Relaxed structures from a DFT study of Rh(acac)2 adsorbed on Si-terminated MnP-type RhSi(011) (axes b < a < c)

They can include metastable forms and reference structures, such as a clean host or a free molecule. Learned potentials proposed many of the starting structures, and made any amorphous part.

A slab (C10H14O4Rh49Si48), relaxed in rev-vdW-DF2 with the first 48 atoms held:
125
Lattice="13.2151 0 0 -5.5688 11.9845 0 0 0 25" pbc="T T F"
Si 12.645 1.027 6
Si 5.431 1.414 6
Si 7.949 4.023 6
Si 0.735 4.41 6
Si 3.253 7.019 6
Si 9.255 7.406 6
Si -1.443 10.016 6
Si 4.559 10.403 6
Rh 10.353 0.718 6.726
Rh 1.421 2.201 6.726
Rh 5.657 3.714 6.726
Rh 9.94 5.197 6.726
Rh 0.961 6.71 6.726
Rh 5.244 8.194 6.726
Rh -3.735 9.707 6.726
Rh 0.548 11.19 6.726
Rh 3.475 0.243 6.992
Rh 7.711 1.756 6.992
Rh -1.221 3.239 6.992
Rh 3.015 4.752 6.992
Rh 7.298 6.235 6.992
Rh -1.681 7.748 6.992
Rh 2.602 9.231 6.992
Rh 6.838 10.744 6.992
Si 3.701 2.543 7.718
Si 9.702 2.93 7.718
Si -0.995 5.539 7.718
Si 5.006 5.926 7.718
Si 7.524 8.535 7.718
Si 0.31 8.922 7.718
Si 2.828 11.531 7.718
Si -4.386 11.918 7.718
Si 0.161 2.173 8.795
Si 6.162 2.559 8.795
Si 8.68 5.169 8.795
Si 1.466 5.556 8.795
Si 3.984 8.165 8.795
Si -3.23 8.552 8.795
Si -0.712 11.161 8.795
Si 5.289 11.548 8.795
Rh 6.848 0.35 9.521
Rh 11.084 1.863 9.521
Rh 2.152 3.346 9.521
Rh 6.388 4.859 9.521
Rh -2.544 6.343 9.521
Rh 1.692 7.856 9.521
Rh 5.975 9.339 9.521
Rh -3.004 10.852 9.521
Rh 8.445 2.925 9.726
Rh 3.74 5.919 9.734
Rh 8.058 7.404 9.75
Rh -0.963 8.92 9.682
Rh 3.353 10.382 9.726
Rh 7.567 11.913 9.729
Rh 4.229 1.397 9.753
Rh -0.454 4.408 9.762
Si -0.262 6.721 10.449
Si 9.115 0.707 10.479
Si 1.936 1.072 10.488
Si 4.427 3.708 10.48
Si 10.452 4.073 10.502
Si 5.751 7.076 10.47
Si 8.237 9.717 10.494
Si 1.059 10.07 10.472
Si -2.406 9.758 11.577
Si 5.665 0.44 11.7
Si 11.682 0.78 11.667
Si 0.907 3.42 11.677
Si 7.019 3.776 11.662
Si 9.465 6.387 11.669
Si 2.26 6.797 11.715
Si 4.715 9.44 11.668
Rh -1.689 7.559 12.112
Rh 3.33 0.11 12.239
Rh 7.719 1.579 12.231
Rh 3.003 4.559 12.25
Rh 7.131 6.142 12.249
Rh 2.405 9.154 12.233
Rh -1.404 3.136 12.261
Rh 6.833 10.553 12.268
Rh 8.849 8.544 12.446
Rh 0.7 1.127 12.491
Rh 5.017 2.624 12.497
Rh 9.239 4.159 12.524
Rh 0.265 5.562 12.489
Rh 4.525 7.148 12.484
Rh -0.154 10.15 12.46
Rh 4.115 11.599 12.477
Si 2.72 2.292 13.019
Si 5.235 4.934 13.027
Si 6.534 8.324 13.032
Si 9.926 1.919 13.066
Si -1.984 5.352 13.212
Si 0.492 7.957 13.209
Si -4.277 10.961 13.281
Si 1.836 11.307 13.283
Rh -2.503 9.814 13.989
C 0.081 6.078 14.713
O 0.519 7.408 14.812
O 1.633 11.414 14.98
H 2.048 5.274 15.1
C -1.395 5.846 15.068
H 8.781 6.65 15.162
O -1.078 10.793 15.189
H 0.722 4.087 15.289
O -2.127 8.12 15.309
C 1.014 5.137 15.44
H 8.335 1.859 15.493
C -2.34 6.896 15.465
H 2.602 0.868 15.654
H -1.525 4.927 15.659
C 6.878 0.365 15.864
C -1.145 11.797 15.947
C 9.522 6.448 15.959
H 9.482 5.379 16.205
C 5.598 0.544 16.332
C 8.01 1.217 16.333
C 3.091 0.283 16.454
H 0.962 5.37 16.523
H 8.869 0.585 16.602
H -3.125 11.403 16.659
H 9.237 7.052 16.832
H 5.457 1.338 17.065
H 7.728 1.853 17.18
H 3.182 0.919 17.344

A slab (C10H14O4Rh49Si48), relaxed in rev-vdW-DF2 with the first 48 atoms held:
125
Lattice="13.2151 0 0 -5.5688 11.9845 0 0 0 25" pbc="T T F"
Si 12.645 1.027 6
Si 5.431 1.414 6
Si 7.949 4.023 6
Si 0.735 4.41 6
Si 3.253 7.019 6
Si 9.255 7.406 6
Si -1.443 10.016 6
Si 4.559 10.403 6
Rh 10.353 0.718 6.726
Rh 1.421 2.201 6.726
Rh 5.657 3.714 6.726
Rh 9.94 5.197 6.726
Rh 0.961 6.71 6.726
Rh 5.244 8.194 6.726
Rh -3.735 9.707 6.726
Rh 0.548 11.19 6.726
Rh 3.475 0.243 6.992
Rh 7.711 1.756 6.992
Rh -1.221 3.239 6.992
Rh 3.015 4.752 6.992
Rh 7.298 6.235 6.992
Rh -1.681 7.748 6.992
Rh 2.602 9.231 6.992
Rh 6.838 10.744 6.992
Si 3.701 2.543 7.718
Si 9.702 2.93 7.718
Si -0.995 5.539 7.718
Si 5.006 5.926 7.718
Si 7.524 8.535 7.718
Si 0.31 8.922 7.718
Si 2.828 11.531 7.718
Si -4.386 11.918 7.718
Si 0.161 2.173 8.795
Si 6.162 2.559 8.795
Si 8.68 5.169 8.795
Si 1.466 5.556 8.795
Si 3.984 8.165 8.795
Si -3.23 8.552 8.795
Si -0.712 11.161 8.795
Si 5.289 11.548 8.795
Rh 6.848 0.35 9.521
Rh 11.084 1.863 9.521
Rh 2.152 3.346 9.521
Rh 6.388 4.859 9.521
Rh -2.544 6.343 9.521
Rh 1.692 7.856 9.521
Rh 5.975 9.339 9.521
Rh -3.004 10.852 9.521
Rh 4.222 1.382 9.712
Rh -0.467 4.391 9.736
Rh 3.748 5.921 9.713
Rh 8.045 7.387 9.735
Rh 3.357 10.387 9.731
Rh 7.565 11.909 9.727
Rh 8.442 2.918 9.751
Rh -0.939 8.936 9.751
Si 4.431 3.698 10.45
Si 9.12 0.709 10.502
Si 1.924 1.082 10.492
Si 10.458 4.075 10.48
Si -0.265 6.703 10.465
Si 5.752 7.072 10.488
Si 8.246 9.706 10.486
Si 1.087 10.072 10.488
Si 5.608 0.451 11.585
Si 11.722 0.794 11.675
Si 0.951 3.421 11.719
Si 7.008 3.799 11.669
Si 9.424 6.449 11.664
Si 2.32 6.788 11.656
Si 4.754 9.448 11.662
Si -2.465 9.8 11.669
Rh 3.295 0.173 12.225
Rh 3.016 4.57 12.172
Rh -1.689 7.568 12.239
Rh 7.676 1.577 12.274
Rh -1.377 3.159 12.265
Rh 7.125 6.152 12.276
Rh 2.439 9.171 12.279
Rh 6.856 10.564 12.259
Rh -0.238 10.142 12.423
Rh 0.726 1.151 12.496
Rh 5.002 2.629 12.477
Rh 9.239 4.164 12.499
Rh 0.323 5.63 12.481
Rh 4.535 7.162 12.507
Rh 8.838 8.624 12.476
Rh 4.155 11.614 12.503
Si 9.919 1.941 13.039
Si 5.194 4.929 13.046
Si -1.978 5.343 13.032
Si 0.537 7.949 13.018
Si 6.537 8.343 13.051
Si 2.725 2.342 13.278
Si -4.155 10.94 13.3
Si 1.968 11.258 13.288
Rh 5.691 0.284 14
H 7.371 3.475 14.947
O 2.647 2.632 14.976
H 1.738 5.151 15.042
O -3.942 10.857 14.994
O -1.255 11.184 15.178
O 5.255 1.741 15.454
H 7.802 8.652 15.636
C 3.091 3.665 15.691
H 0.472 9.001 15.732
C 5.496 2.929 15.794
C -3.739 9.933 15.927
C 6.916 3.387 15.952
C 2.045 4.68 16
C -1.253 10.221 15.984
C 4.411 3.842 16.053
H 1.15 4.186 16.407
C 8.242 9.266 16.442
C -2.49 9.624 16.409
H 7.492 2.621 16.491
H 6.996 4.358 16.457
C 0.044 9.669 16.502
H 4.651 4.764 16.583
H 0.764 10.487 16.649
H 2.4 5.458 16.687
H 7.491 10.026 16.705
H -2.434 8.855 17.178
H 8.449 8.626 17.307
H -0.084 9.092 17.426

A slab (C10H14O4Rh49Si48), relaxed in rev-vdW-DF2 with the first 48 atoms held:
125
Lattice="13.2151 0 0 -5.5688 11.9845 0 0 0 25" pbc="T T F"
Si 12.645 1.027 6
Si 5.431 1.414 6
Si 7.949 4.023 6
Si 0.735 4.41 6
Si 3.253 7.019 6
Si 9.255 7.406 6
Si -1.443 10.016 6
Si 4.559 10.403 6
Rh 10.353 0.718 6.726
Rh 1.421 2.201 6.726
Rh 5.657 3.714 6.726
Rh 9.94 5.197 6.726
Rh 0.961 6.71 6.726
Rh 5.244 8.194 6.726
Rh -3.735 9.707 6.726
Rh 0.548 11.19 6.726
Rh 3.475 0.243 6.992
Rh 7.711 1.756 6.992
Rh -1.221 3.239 6.992
Rh 3.015 4.752 6.992
Rh 7.298 6.235 6.992
Rh -1.681 7.748 6.992
Rh 2.602 9.231 6.992
Rh 6.838 10.744 6.992
Si 3.701 2.543 7.718
Si 9.702 2.93 7.718
Si -0.995 5.539 7.718
Si 5.006 5.926 7.718
Si 7.524 8.535 7.718
Si 0.31 8.922 7.718
Si 2.828 11.531 7.718
Si -4.386 11.918 7.718
Si 0.161 2.173 8.795
Si 6.162 2.559 8.795
Si 8.68 5.169 8.795
Si 1.466 5.556 8.795
Si 3.984 8.165 8.795
Si -3.23 8.552 8.795
Si -0.712 11.161 8.795
Si 5.289 11.548 8.795
Rh 6.848 0.35 9.521
Rh 11.084 1.863 9.521
Rh 2.152 3.346 9.521
Rh 6.388 4.859 9.521
Rh -2.544 6.343 9.521
Rh 1.692 7.856 9.521
Rh 5.975 9.339 9.521
Rh -3.004 10.852 9.521
Rh 4.23 1.394 9.724
Rh 8.44 2.919 9.726
Rh -0.472 4.394 9.739
Rh 8.051 7.388 9.722
Rh -0.954 8.917 9.727
Rh 3.354 10.374 9.727
Rh 7.569 11.909 9.727
Rh 3.757 5.933 9.753
Si 9.109 0.709 10.47
Si 1.94 1.073 10.469
Si 4.431 3.7 10.475
Si 10.447 4.075 10.483
Si -0.274 6.707 10.483
Si 5.773 7.08 10.493
Si 8.264 9.699 10.484
Si 1.064 10.082 10.473
Si 11.698 0.798 11.645
Si 4.737 9.431 11.61
Si 5.637 0.437 11.708
Si 0.908 3.463 11.671
Si 7.007 3.764 11.666
Si 9.442 6.441 11.652
Si 2.28 6.777 11.652
Si -2.435 9.815 11.722
Rh 3.307 0.167 12.233
Rh 7.707 1.561 12.248
Rh 7.138 6.142 12.243
Rh 2.435 9.156 12.249
Rh 6.808 10.557 12.166
Rh -1.388 3.161 12.267
Rh 3.002 4.56 12.253
Rh -1.692 7.576 12.256
Rh -0.175 10.145 12.441
Rh 0.697 1.144 12.454
Rh 5.013 2.634 12.496
Rh 9.233 4.156 12.502
Rh 0.313 5.646 12.513
Rh 4.474 7.144 12.471
Rh 8.845 8.621 12.479
Rh 4.134 11.635 12.494
Si 9.916 1.936 13.045
Si 2.696 2.316 13.022
Si 5.235 4.943 13.04
Si -1.993 5.342 13.05
Si 0.533 7.965 13.053
Si 6.665 8.217 13.213
Si -4.24 10.934 13.293
Si 1.845 11.305 13.272
Rh 5.003 9.425 14.031
H -0.954 10.983 14.949
H 2.827 6.635 14.991
O -4.147 10.984 15.019
O 1.716 11.222 15
O 6.267 10.626 15.214
H 2.995 1.012 15.583
O 3.641 9.27 15.619
C 0.941 10.382 15.698
C 1.106 0.037 15.809
C 6.243 11.728 15.812
H 4.089 11.84 15.83
C 2.647 8.55 15.901
C -0.443 10.872 15.929
H 10.499 1.443 15.996
C 2.815 7.064 16.012
C -0.172 0.416 16.138
C 1.352 9.138 16.121
C 10.522 0.374 16.261
C 2.286 0.749 16.386
H -0.403 11.88 16.37
H 3.787 6.83 16.468
H 1.998 6.586 16.57
H 0.605 8.525 16.626
H -1.032 10.198 16.563
H -0.261 1.304 16.765
H 1.993 1.651 16.936
H 2.816 0.069 17.071
H 10.459 0.317 17.361

A slab (C10H14O4Rh49Si48), relaxed in rev-vdW-DF2 with the first 48 atoms held:
125
Lattice="13.2151 0 0 -5.5688 11.9845 0 0 0 25" pbc="T T F"
Si 12.645 1.027 6
Si 5.431 1.414 6
Si 7.949 4.023 6
Si 0.735 4.41 6
Si 3.253 7.019 6
Si 9.255 7.406 6
Si -1.443 10.016 6
Si 4.559 10.403 6
Rh 10.353 0.718 6.726
Rh 1.421 2.201 6.726
Rh 5.657 3.714 6.726
Rh 9.94 5.197 6.726
Rh 0.961 6.71 6.726
Rh 5.244 8.194 6.726
Rh -3.735 9.707 6.726
Rh 0.548 11.19 6.726
Rh 3.475 0.243 6.992
Rh 7.711 1.756 6.992
Rh -1.221 3.239 6.992
Rh 3.015 4.752 6.992
Rh 7.298 6.235 6.992
Rh -1.681 7.748 6.992
Rh 2.602 9.231 6.992
Rh 6.838 10.744 6.992
Si 3.701 2.543 7.718
Si 9.702 2.93 7.718
Si -0.995 5.539 7.718
Si 5.006 5.926 7.718
Si 7.524 8.535 7.718
Si 0.31 8.922 7.718
Si 2.828 11.531 7.718
Si -4.386 11.918 7.718
Si 0.161 2.173 8.795
Si 6.162 2.559 8.795
Si 8.68 5.169 8.795
Si 1.466 5.556 8.795
Si 3.984 8.165 8.795
Si -3.23 8.552 8.795
Si -0.712 11.161 8.795
Si 5.289 11.548 8.795
Rh 6.848 0.35 9.521
Rh 11.084 1.863 9.521
Rh 2.152 3.346 9.521
Rh 6.388 4.859 9.521
Rh -2.544 6.343 9.521
Rh 1.692 7.856 9.521
Rh 5.975 9.339 9.521
Rh -3.004 10.852 9.521
Rh 4.229 1.395 9.737
Rh 8.444 2.925 9.714
Rh -0.474 4.39 9.734
Rh 3.758 5.939 9.748
Rh 8.051 7.39 9.732
Rh -0.954 8.913 9.728
Rh 3.352 10.372 9.713
Rh 7.569 11.908 9.749
Si 9.128 0.701 10.452
Si 1.939 1.079 10.481
Si 4.434 3.707 10.466
Si 10.447 4.077 10.49
Si -0.275 6.709 10.482
Si 5.778 7.076 10.498
Si 8.248 9.697 10.501
Si 1.055 10.071 10.484
Si 4.739 9.439 11.592
Si 5.645 0.432 11.715
Si 11.704 0.805 11.669
Si 0.907 3.453 11.662
Si 7.015 3.796 11.659
Si 9.448 6.449 11.663
Si 2.237 6.803 11.663
Si -2.372 9.783 11.674
Rh 7.714 1.574 12.176
Rh 3.012 4.572 12.23
Rh 2.426 9.168 12.224
Rh 3.319 0.164 12.268
Rh -1.393 3.159 12.276
Rh 7.132 6.177 12.287
Rh -1.667 7.567 12.262
Rh 6.809 10.569 12.27
Rh 4.455 7.148 12.442
Rh 0.721 1.17 12.5
Rh 5.022 2.638 12.488
Rh 9.232 4.169 12.509
Rh 0.315 5.627 12.466
Rh 8.851 8.617 12.502
Rh -0.153 10.144 12.483
Rh 4.128 11.616 12.483
Si 9.894 1.936 13.04
Si 2.72 2.35 13.03
Si 5.232 4.957 13.036
Si -4.167 10.93 13.042
Si -1.98 5.35 13.071
Si 0.542 7.948 13.246
Si 6.665 8.265 13.289
Si 1.845 11.332 13.269
Rh 4.822 9.276 14.011
H 12.073 0.36 14.948
O 0.952 7.749 14.89
O 1.731 11.608 14.975
H 6.35 2.127 15.071
O 3.607 8.1 15.345
O 4.357 10.764 15.427
H -0.824 9.676 15.594
C 7.728 0.658 15.7
C 4.578 11.957 15.768
C 11.561 0.446 15.924
C 6.665 1.649 16.023
C 0.802 8.389 16.034
C 9.048 0.858 16.051
H -1.316 8.092 16.206
H 11.63 1.483 16.276
C -0.572 8.893 16.334
H 5.777 1.137 16.422
C 3.251 8.43 16.51
H 9.278 1.785 16.578
H 6.526 11.759 16.617
H 7.005 2.425 16.719
C 1.873 8.572 16.88
H 5.292 8.7 17.131
H -0.644 9.319 17.342
C 4.288 8.718 17.57
H 1.664 8.979 17.87
H 4.108 9.695 18.043
H 4.219 7.953 18.361
